Relaxed structures from a DFT study of Hg on Si's site in Si3N4 (P63/m)

They can include metastable forms and reference structures, such as a clean host or a free molecule. Learned potentials proposed many of the starting structures, and made any amorphous part.

A periodic cell (HgN192Si143, net moment 2 μB), relaxed in r2SCAN:
336
Lattice="7.6054 -13.173 5.8123 -7.6054 -13.173 -5.8123 15.2108 0 -5.8123" pbc="T T T"
N 10.405 -17.63 -9.444
Si 7.772 -15.905 -9.397
N 6.221 -15.144 -9.426
N 2.403 -13.378 -9.445
Si 5.2 -12.013 -9.442
Si 9.803 -11.531 -9.383
N 6.596 -10.982 -9.436
N 10.031 -8.529 -9.444
N 9.934 -13.17 -9.107
Si 11.203 -17.084 -8.002
N 3.808 -15.368 -7.983
N 8.624 -15.388 -7.969
N 11.401 -15.353 -8.041
Si 5.394 -14.684 -7.977
Si 2.43 -14.326 -7.994
N 5.219 -12.961 -7.985
Si 7.377 -10.445 -7.972
N 7.583 -8.734 -7.992
Si 9.189 -8.091 -7.988
Si 9.99 -14.307 -7.912
N 8.986 -11.038 -7.928
N -1.313 -15.108 -6.559
N 13.823 -1.971 -6.557
N 14.203 -24.161 -6.546
Si 11.621 -22.438 -6.535
N 10.033 -21.742 -6.536
N 6.195 -19.977 -6.541
N 13.783 -19.95 -6.533
Si 8.991 -18.611 -6.537
Si 6.01 -18.255 -6.536
Si 13.617 -18.226 -6.538
N 2.785 -17.58 -6.536
N 7.602 -17.579 -6.526
N 10.393 -17.583 -6.547
Si 0.246 -15.863 -6.548
Si 7.813 -15.863 -6.519
N 6.232 -15.147 -6.529
N 13.831 -15.136 -6.541
N 2.396 -13.38 -6.538
N 9.965 -13.371 -6.457
Si -2.439 -11.998 -6.544
Si 5.186 -12.011 -6.534
Si 12.782 -12.012 -6.536
Si 2.211 -11.654 -6.538
Si 9.802 -11.638 -6.522
N -1.017 -10.998 -6.537
N 3.801 -10.977 -6.537
N 6.575 -10.977 -6.528
N 11.402 -10.975 -6.538
N 14.191 -11.001 -6.538
Si 4.014 -9.261 -6.538
Si 11.61 -9.258 -6.543
N 2.43 -8.559 -6.538
N 10.039 -8.528 -6.537
N 6.178 -6.775 -6.535
N 13.794 -6.814 -6.533
Si 8.984 -5.422 -6.537
Si 13.595 -5.101 -6.544
N 10.388 -4.402 -6.537
Si 15.005 -23.655 -5.085
N 7.609 -21.959 -5.087
N 12.426 -21.933 -5.084
N 15.203 -21.934 -5.083
Si 9.2 -21.285 -5.084
Si 6.226 -20.923 -5.086
Si 13.82 -20.9 -5.082
N 9.025 -19.559 -5.085
N 5.176 -17.798 -5.085
N 12.782 -17.769 -5.088
Si 3.597 -17.084 -5.084
Si 11.193 -17.082 -5.088
N -3.563 -15.565 -5.086
N 1.039 -15.364 -5.086
N 3.81 -15.368 -5.082
N 8.623 -15.371 -5.067
N 11.4 -15.365 -5.092
Si -2.089 -14.674 -5.087
Si 5.399 -14.691 -5.08
Si 12.993 -14.688 -5.087
Si 2.431 -14.328 -5.085
Hg -5.185 -14.149 -5.082
N -2.407 -12.968 -5.087
N 5.216 -12.966 -5.084
N 12.814 -12.966 -5.085
N 1.375 -11.206 -5.085
N 8.976 -11.186 -5.064
Si -0.21 -10.5 -5.086
Si 7.393 -10.486 -5.078
Si 15 -10.509 -5.085
N 0.007 -8.783 -5.085
N 4.822 -8.76 -5.086
N 7.605 -8.77 -5.088
N 12.425 -8.78 -5.086
N 15.211 -8.794 -5.085
Si 1.597 -8.109 -5.086
Si 9.199 -8.096 -5.086
Si 13.823 -7.765 -5.085
Si 6.221 -7.734 -5.089
N 9.012 -6.372 -5.084
N 12.781 -4.631 -5.084
Si 11.199 -3.908 -5.085
N 16.122 -2.493 -5.086
N 11.415 -2.194 -5.084
Si 13.01 -1.521 -5.084
Si 10.011 -14.331 -5.046
Si 9.824 -24.826 -3.632
N 6.59 -24.169 -3.634
N 11.417 -24.152 -3.632
Si 4.013 -22.429 -3.629
Si 11.621 -22.435 -3.632
N 2.437 -21.709 -3.633
N 10.034 -21.736 -3.632
N -1.389 -19.984 -3.622
N 6.206 -19.969 -3.638
N 13.778 -19.944 -3.635
Si 1.394 -18.609 -3.633
Si 8.989 -18.61 -3.632
Si 16.585 -18.593 -3.632
Si -1.567 -18.271 -3.625
Si 6.013 -18.248 -3.633
Si 13.614 -18.222 -3.634
N 0.011 -17.569 -3.633
N 2.789 -17.581 -3.633
N 7.603 -17.575 -3.627
N 10.389 -17.586 -3.634
N 15.206 -17.551 -3.632
N 17.989 -17.575 -3.635
Si 0.245 -15.86 -3.623
Si 7.811 -15.861 -3.624
Si 15.416 -15.837 -3.632
N -1.315 -15.107 -3.612
N 6.232 -15.147 -3.628
N 13.829 -15.139 -3.634
N 2.396 -13.381 -3.632
N 9.989 -13.379 -3.611
N 17.608 -13.377 -3.633
Si -2.442 -11.998 -3.629
Si 5.186 -12.017 -3.631
Si 12.787 -12.021 -3.631
Si 2.212 -11.655 -3.633
Si 9.812 -11.655 -3.626
Si 17.424 -11.653 -3.633
N -1.019 -11 -3.636
N 3.803 -10.98 -3.633
N 6.583 -10.992 -3.629
N 11.405 -10.985 -3.629
N 14.194 -11.007 -3.631
N -3.79 -10.923 -3.642
Si 4.017 -9.265 -3.635
Si 11.616 -9.27 -3.633
Si -3.586 -9.217 -3.637
N 2.431 -8.565 -3.635
N 10.039 -8.551 -3.635
N 17.638 -8.561 -3.633
N -1.391 -6.791 -3.627
N 6.197 -6.791 -3.633
N 13.785 -6.821 -3.632
Si 16.589 -5.456 -3.624
Si 1.384 -5.435 -3.633
Si 8.989 -5.428 -3.631
Si 6.017 -5.066 -3.631
Si 13.594 -5.105 -3.625
N 2.788 -4.409 -3.624
N 7.607 -4.388 -3.632
N 10.391 -4.406 -3.632
N 15.187 -4.447 -3.576
Si 7.818 -2.672 -3.636
N 6.229 -1.967 -3.63
N 8.983 -24.379 -2.18
Si 7.397 -23.675 -2.179
N 7.61 -21.958 -2.179
N -0.012 -21.925 -2.166
N 4.825 -21.913 -2.183
N 12.422 -21.928 -2.179
Si 1.589 -21.274 -2.18
Si 9.201 -21.283 -2.179
Si -1.391 -20.906 -2.166
Si 6.235 -20.912 -2.182
Si 13.808 -20.885 -2.18
N 9.021 -19.558 -2.179
N 1.412 -19.547 -2.178
N 16.615 -19.537 -2.178
N -2.417 -17.778 -2.19
N 5.176 -17.796 -2.18
N 12.782 -17.776 -2.177
Si 3.595 -17.085 -2.179
Si 11.194 -17.085 -2.179
Si 18.797 -17.083 -2.182
N 1.038 -15.357 -2.169
N 3.808 -15.369 -2.18
N 8.623 -15.362 -2.179
N 11.403 -15.37 -2.18
N 19.009 -15.367 -2.187
N 16.224 -15.338 -2.179
Si -2.206 -14.672 -2.182
Si 5.397 -14.692 -2.179
Si 12.995 -14.692 -2.179
Si 2.431 -14.327 -2.176
Si 10.019 -14.335 -2.18
Si 17.63 -14.325 -2.18
N -2.392 -12.953 -2.179
N 5.214 -12.968 -2.18
N 12.816 -12.97 -2.178
N 1.376 -11.207 -2.18
N 8.98 -11.201 -2.178
N 16.591 -11.206 -2.178
Si -0.212 -10.507 -2.181
Si 7.398 -10.502 -2.18
Si 15.003 -10.509 -2.179
N 0.003 -8.791 -2.179
N 4.824 -8.765 -2.182
N 7.615 -8.79 -2.19
N 12.427 -8.778 -2.178
N 15.212 -8.793 -2.179
N -2.785 -8.748 -2.177
Si 1.594 -8.118 -2.184
Si 9.204 -8.108 -2.182
Si 16.803 -8.12 -2.175
Si 6.235 -7.756 -2.191
Si 13.826 -7.761 -2.176
Si -1.375 -7.749 -2.179
N 1.413 -6.395 -2.188
N 9.023 -6.382 -2.182
N 16.624 -6.398 -2.17
N 5.189 -4.616 -2.171
N 12.771 -4.634 -2.175
Si 3.601 -3.915 -2.17
Si 11.197 -3.91 -2.177
N 8.645 -2.187 -2.19
Si 5.403 -1.501 -2.177
N 3.801 -2.184 -2.129
Si 2.204 -24.707 -0.786
N -0.023 -4.443 -0.784
Si 0.166 -2.727 -0.774
N 3.82 -24.094 -0.72
Si 4.024 -22.389 -0.723
N 2.429 -21.705 -0.723
N 6.216 -19.962 -0.73
Si 1.38 -18.596 -0.728
Si 8.988 -18.608 -0.727
Si 6.013 -18.243 -0.728
Si 13.616 -18.225 -0.723
N -0.002 -17.555 -0.727
N 2.784 -17.58 -0.727
N 7.604 -17.571 -0.73
N 10.39 -17.586 -0.724
N 15.209 -17.554 -0.724
Si 7.81 -15.857 -0.733
Si 0.209 -15.84 -0.724
Si 15.418 -15.839 -0.726
N 6.229 -15.147 -0.729
N 13.831 -15.142 -0.725
N 2.399 -13.377 -0.726
N 9.994 -13.381 -0.748
N 17.611 -13.379 -0.726
Si 5.186 -12.016 -0.728
Si 12.791 -12.021 -0.726
Si 20.411 -12.015 -0.728
Si 2.214 -11.653 -0.727
Si 9.816 -11.656 -0.733
Si 17.43 -11.655 -0.725
N 3.804 -10.976 -0.727
N 6.585 -10.994 -0.73
N 11.409 -10.984 -0.726
N 14.196 -11.005 -0.725
N 19.022 -10.982 -0.724
Si 4.017 -9.26 -0.727
Si 11.619 -9.269 -0.724
N 2.429 -8.56 -0.727
N 10.038 -8.556 -0.728
N 6.23 -6.821 -0.741
Si 1.377 -5.455 -0.735
Si 8.999 -5.439 -0.727
Si 6.041 -5.107 -0.737
N 2.799 -4.456 -0.729
N 7.617 -4.4 -0.73
N 1.392 -24.323 0.726
N 4.825 -21.887 0.728
Si 1.585 -21.262 0.728
Si 6.243 -20.903 0.727
N 9.023 -19.556 0.727
N 1.398 -19.539 0.727
N 5.174 -17.796 0.726
N 12.784 -17.78 0.733
Si 3.591 -17.084 0.726
Si 11.197 -17.086 0.73
N 3.801 -15.367 0.723
N 8.623 -15.364 0.71
N 11.404 -15.369 0.733
N 1.014 -15.338 0.729
N 16.23 -15.342 0.725
Si 5.392 -14.691 0.721
Si 12.997 -14.69 0.728
Si 2.422 -14.326 0.727
Si 10.016 -14.332 0.688
Si 17.638 -14.328 0.726
N 5.214 -12.966 0.724
N 12.82 -12.967 0.727
N 20.446 -12.966 0.728
N 1.377 -11.206 0.726
N 8.982 -11.195 0.707
N 16.592 -11.205 0.727
Si 7.399 -10.498 0.72
Si 15.006 -10.503 0.727
N 4.822 -8.756 0.726
N 7.614 -8.786 0.728
N 12.429 -8.768 0.727
Si 1.589 -8.118 0.726
Si 9.204 -8.107 0.727
Si 6.234 -7.749 0.728
N 1.399 -6.39 0.726
N 9.022 -6.383 0.726
N 5.202 -4.765 0.723
Si 3.64 -4.062 0.725
N 9.976 -13.374 2.099
Si 6.011 -18.245 2.179
N 7.603 -17.57 2.168
Si 7.811 -15.854 2.161
N 6.226 -15.147 2.171
Si 5.185 -12.013 2.175
Si 12.79 -12.012 2.177
Si 9.811 -11.641 2.163
N 3.803 -10.975 2.178
N 6.579 -10.985 2.17
N 11.411 -10.974 2.178
Si 4.015 -9.259 2.18
N 5.163 -17.804 3.63
N 8.623 -15.38 3.611
Si 5.386 -14.685 3.62
Si 9.997 -14.307 3.556
N 5.216 -12.962 3.628
N 12.827 -12.954 3.631
N 8.992 -11.049 3.569
Si 7.384 -10.459 3.615
N 4.818 -8.76 3.636
N 9.951 -13.172 4.752

A periodic cell (HgN192Si143, charge -1, net moment 1 μB), relaxed in r2SCAN:
336
Lattice="7.6054 -13.173 5.8123 -7.6054 -13.173 -5.8123 15.2108 0 -5.8123" pbc="T T T"
N 10.37 -17.532 -9.444
Si 7.799 -15.841 -9.445
N 6.21 -15.149 -9.445
N 2.384 -13.377 -9.449
N 9.943 -13.337 -9.445
Si 5.185 -12.019 -9.444
Si 9.815 -11.619 -9.446
N 6.593 -11.006 -9.444
N 10.041 -8.55 -9.443
N 3.791 -15.367 -7.993
N 8.599 -15.327 -7.993
N 11.361 -15.298 -8.001
Si 5.383 -14.693 -7.99
Si 2.412 -14.326 -7.995
Si 9.987 -14.282 -7.997
N 5.21 -12.967 -7.991
N 8.99 -11.174 -7.986
Si 7.397 -10.498 -7.99
N 7.611 -8.786 -7.985
Si 9.202 -8.107 -7.991
Si 11.116 -17.007 -7.935
N 12.624 -17.632 -7.651
N 2.415 -13.363 -6.552
N 14.201 -24.201 -6.534
Si 11.62 -22.441 -6.531
N 10.039 -21.723 -6.535
N 6.194 -19.966 -6.541
N 13.816 -19.976 -6.526
Si 8.953 -18.591 -6.526
Si 5.996 -18.242 -6.547
Si 13.59 -18.24 -6.463
N 2.771 -17.575 -6.532
N 7.572 -17.558 -6.547
N 10.276 -17.502 -6.486
Si 0.196 -15.84 -6.535
Si 7.806 -15.845 -6.538
N -1.378 -15.117 -6.541
N 6.219 -15.141 -6.539
N 13.835 -15.111 -6.534
N -5.229 -13.366 -6.543
N 9.974 -13.357 -6.532
Si -2.414 -12.021 -6.538
Si 5.185 -12.018 -6.539
Si 12.796 -12.014 -6.539
Si 2.217 -11.645 -6.543
Si 9.821 -11.635 -6.534
N -1.012 -10.996 -6.54
N 3.808 -10.972 -6.539
N 6.593 -11.004 -6.537
N 11.416 -10.969 -6.536
N 14.199 -10.991 -6.537
Si 4.016 -9.258 -6.539
Si 11.627 -9.255 -6.539
N 2.432 -8.551 -6.539
N 10.043 -8.551 -6.539
N 6.207 -6.801 -6.54
N 13.799 -6.79 -6.539
Si 8.983 -5.436 -6.539
Si 13.589 -5.068 -6.538
N 10.378 -4.408 -6.54
N 13.818 -1.97 -6.54
Si 15.002 -23.67 -5.087
N 7.608 -21.952 -5.085
N 15.213 -21.957 -5.066
N 12.432 -21.944 -5.077
Si 9.199 -21.273 -5.085
Si 6.225 -20.913 -5.086
Si 13.833 -20.914 -5.077
N 9.002 -19.551 -5.079
N 5.183 -17.786 -5.092
Si 3.604 -17.081 -5.093
Si 11.19 -17.084 -5.073
N 3.801 -15.363 -5.086
N 11.406 -15.363 -5.085
N -3.849 -15.304 -5.072
N 1.007 -15.266 -5.107
N 8.608 -15.33 -5.085
Si -2.233 -14.695 -5.088
Si 5.393 -14.689 -5.085
Si 12.997 -14.686 -5.086
Si -5.223 -14.288 -5.079
Si 2.434 -14.304 -5.095
Si 10.022 -14.324 -5.09
N -2.392 -12.96 -5.083
N 5.211 -12.965 -5.086
N 12.817 -12.959 -5.083
N 1.381 -11.199 -5.087
N 8.99 -11.191 -5.078
Si -0.206 -10.497 -5.086
Si 7.402 -10.504 -5.084
Si 15.009 -10.489 -5.085
N 0.006 -8.78 -5.086
N 4.827 -8.763 -5.09
N 7.615 -8.791 -5.094
N 12.438 -8.761 -5.086
N 15.224 -8.772 -5.085
Si 1.595 -8.101 -5.086
Si 9.204 -8.108 -5.086
Si 6.236 -7.753 -5.093
Si 13.838 -7.738 -5.085
N 9.017 -6.384 -5.086
N 12.759 -4.625 -5.082
Si 11.18 -3.911 -5.083
N 11.394 -2.196 -5.087
Si 12.985 -1.522 -5.086
N 12.761 -17.815 -4.997
N 6.217 -6.806 -3.651
Si 6.008 -5.085 -3.674
N 2.765 -4.4 -3.651
Si 9.818 -24.825 -3.634
N 6.593 -24.17 -3.633
N 11.409 -24.151 -3.628
Si 4.019 -22.441 -3.633
Si 11.621 -22.435 -3.629
N 2.434 -21.745 -3.633
N 10.037 -21.724 -3.631
N 6.192 -19.962 -3.633
N 13.813 -19.975 -3.616
Si 1.46 -18.643 -3.632
Si 8.984 -18.598 -3.629
Si 16.585 -18.608 -3.636
Si 13.614 -18.253 -3.592
Hg -1.71 -18.187 -3.633
Si 6.014 -18.236 -3.634
N 2.87 -17.629 -3.631
N 7.603 -17.559 -3.634
N 10.375 -17.572 -3.615
N 15.205 -17.568 -3.618
N 17.984 -17.581 -3.637
N 0.294 -17.442 -3.634
Si 15.416 -15.852 -3.635
Si 0.241 -15.757 -3.632
Si 7.814 -15.842 -3.634
N -1.379 -15.13 -3.631
N 6.227 -15.143 -3.633
N 13.835 -15.14 -3.633
N 2.419 -13.365 -3.633
N 10.003 -13.378 -3.633
N 17.599 -13.376 -3.63
Si -2.418 -12.014 -3.633
Si 5.185 -12.017 -3.634
Si 12.798 -12.014 -3.632
Si 9.826 -11.653 -3.631
Si 2.218 -11.645 -3.633
Si 17.43 -11.649 -3.632
N -3.797 -10.966 -3.632
N -1.013 -10.993 -3.633
N 3.808 -10.97 -3.638
N 6.594 -11.007 -3.633
N 11.416 -10.975 -3.631
N 14.201 -10.99 -3.633
Si -3.585 -9.253 -3.632
Si 4.019 -9.256 -3.637
Si 11.628 -9.26 -3.634
N 10.046 -8.552 -3.635
N 2.433 -8.548 -3.634
N 17.661 -8.536 -3.634
N -1.407 -6.788 -3.633
N 13.803 -6.789 -3.633
Si 1.371 -5.424 -3.638
Si 8.978 -5.436 -3.63
Si 16.599 -5.409 -3.633
Si 13.609 -5.065 -3.634
N 7.598 -4.397 -3.647
N 10.372 -4.405 -3.631
N 15.198 -4.385 -3.634
Si 7.809 -2.681 -3.631
N 6.227 -1.972 -3.634
N 5.152 -4.652 -2.269
N 8.984 -24.367 -2.181
Si 7.398 -23.668 -2.18
N 7.608 -21.951 -2.18
N 4.829 -21.938 -2.18
N 12.431 -21.939 -2.177
Si 1.603 -21.302 -2.17
Si 9.199 -21.274 -2.18
Si -1.342 -20.974 -2.156
Si 6.225 -20.911 -2.18
Si 13.837 -20.923 -2.176
N 1.439 -19.576 -2.172
N 9.009 -19.551 -2.178
N 16.622 -19.556 -2.18
N 5.195 -17.781 -2.171
N 12.775 -17.798 -2.156
Si 3.61 -17.084 -2.17
Si 11.196 -17.086 -2.174
Si 18.788 -17.083 -2.183
N 3.803 -15.366 -2.177
N 11.411 -15.371 -2.181
N 16.224 -15.352 -2.18
N 19.002 -15.368 -2.182
N 1.009 -15.266 -2.158
N 8.62 -15.342 -2.18
Si -2.233 -14.692 -2.175
Si 5.394 -14.692 -2.181
Si 13.002 -14.694 -2.182
Si 2.436 -14.305 -2.17
Si 10.031 -14.332 -2.184
Si 17.622 -14.327 -2.18
N -2.393 -12.956 -2.18
N 5.206 -12.97 -2.184
N 12.829 -12.967 -2.181
N 1.379 -11.199 -2.179
N 8.992 -11.209 -2.177
N 16.593 -11.197 -2.18
Si -0.206 -10.496 -2.18
Si 7.405 -10.507 -2.18
Si 15.01 -10.49 -2.181
N -2.777 -8.757 -2.179
N 0.004 -8.779 -2.18
N 4.83 -8.765 -2.189
N 7.617 -8.793 -2.2
N 12.444 -8.769 -2.184
N 15.226 -8.773 -2.181
Si 1.594 -8.098 -2.181
Si 9.206 -8.108 -2.181
Si 16.819 -8.088 -2.18
Si -1.376 -7.738 -2.18
Si 6.237 -7.746 -2.189
Si 13.84 -7.74 -2.182
N 1.391 -6.377 -2.187
N 9.017 -6.382 -2.177
N 16.623 -6.364 -2.175
N 12.761 -4.624 -2.184
Si 3.582 -3.919 -2.193
Si 11.179 -3.91 -2.178
N 3.801 -2.199 -2.178
N 8.616 -2.172 -2.181
Si 5.39 -1.521 -2.179
N 0.04 -22.016 -2.107
Si 5.984 -5.073 -0.803
N 2.664 -4.33 -0.779
Si 2.221 -24.818 -0.73
N 3.814 -24.149 -0.728
Si 4.025 -22.435 -0.722
N 2.447 -21.733 -0.714
N 6.2 -19.963 -0.726
Si 1.366 -18.602 -0.737
Si 8.984 -18.601 -0.727
Si 13.619 -18.251 -0.726
Si 6.018 -18.238 -0.721
N -0.014 -17.557 -0.715
N 2.777 -17.579 -0.732
N 7.606 -17.559 -0.721
N 10.38 -17.579 -0.728
N 15.208 -17.57 -0.726
Si 15.417 -15.853 -0.727
Si 0.198 -15.837 -0.73
Si 7.814 -15.842 -0.726
N 6.227 -15.141 -0.726
N 13.835 -15.146 -0.728
N 2.415 -13.365 -0.714
N 10.014 -13.388 -0.73
N 17.592 -13.38 -0.727
Si 5.182 -12.023 -0.73
Si 12.803 -12.021 -0.728
Si 20.392 -12.025 -0.723
Si 9.833 -11.665 -0.729
Si 17.422 -11.655 -0.725
Si 2.217 -11.646 -0.724
N 3.806 -10.977 -0.74
N 6.599 -11.029 -0.734
N 11.422 -10.984 -0.729
N 14.201 -10.994 -0.729
N 19.011 -10.985 -0.714
Si 4.018 -9.261 -0.736
Si 11.633 -9.267 -0.732
N 10.056 -8.565 -0.74
N 2.434 -8.546 -0.731
N 6.221 -6.807 -0.74
Si 1.339 -5.417 -0.74
Si 8.969 -5.43 -0.717
N -0.044 -4.385 -0.725
N 7.589 -4.387 -0.739
Si 0.195 -2.671 -0.729
N 5.013 -4.47 0.384
N 1.386 -24.349 0.719
N 4.834 -21.934 0.729
Si 1.595 -21.279 0.727
Si 6.231 -20.912 0.728
N 1.409 -19.553 0.723
N 9.007 -19.552 0.724
N 5.17 -17.79 0.726
N 12.774 -17.803 0.703
Si 3.582 -17.085 0.723
Si 11.194 -17.09 0.721
N 3.796 -15.369 0.727
N 11.412 -15.375 0.722
N 16.221 -15.352 0.726
N 1.014 -15.345 0.728
N 8.618 -15.34 0.727
Si 5.387 -14.692 0.725
Si 13.002 -14.697 0.726
Si 2.416 -14.326 0.73
Si 10.032 -14.335 0.726
Si 17.62 -14.329 0.726
N 5.207 -12.969 0.725
N 12.83 -12.97 0.724
N 20.412 -12.972 0.731
N 1.382 -11.194 0.728
N 8.999 -11.241 0.725
N 16.588 -11.199 0.727
Si 7.418 -10.539 0.717
Si 15.005 -10.495 0.726
N 4.835 -8.795 0.706
N 7.65 -8.847 0.655
N 12.435 -8.768 0.726
Si 1.606 -8.087 0.726
Si 9.211 -8.13 0.716
Si 6.268 -7.803 0.703
N 1.409 -6.363 0.721
N 9.047 -6.405 0.719
Si 3.509 -3.839 0.668
N 0.991 -2.156 0.726
Si 6.004 -18.237 2.181
N 7.594 -17.557 2.181
Si 7.808 -15.84 2.18
N 6.219 -15.144 2.178
N 10.017 -13.393 2.18
Si 5.186 -12.018 2.178
Si 12.799 -12.022 2.179
Si 9.834 -11.672 2.178
N 3.808 -10.976 2.178
N 6.605 -11.02 2.178
N 11.42 -10.984 2.176
Si 4.037 -9.255 2.179
N 6.342 -7.046 2.179
N 5.156 -17.796 3.63
N 8.604 -15.33 3.632
Si 5.383 -14.692 3.631
Si 10.024 -14.333 3.638
N 5.202 -12.969 3.632
N 12.819 -12.966 3.631
N 8.998 -11.226 3.624
Si 7.414 -10.535 3.639
N 4.833 -8.798 3.653
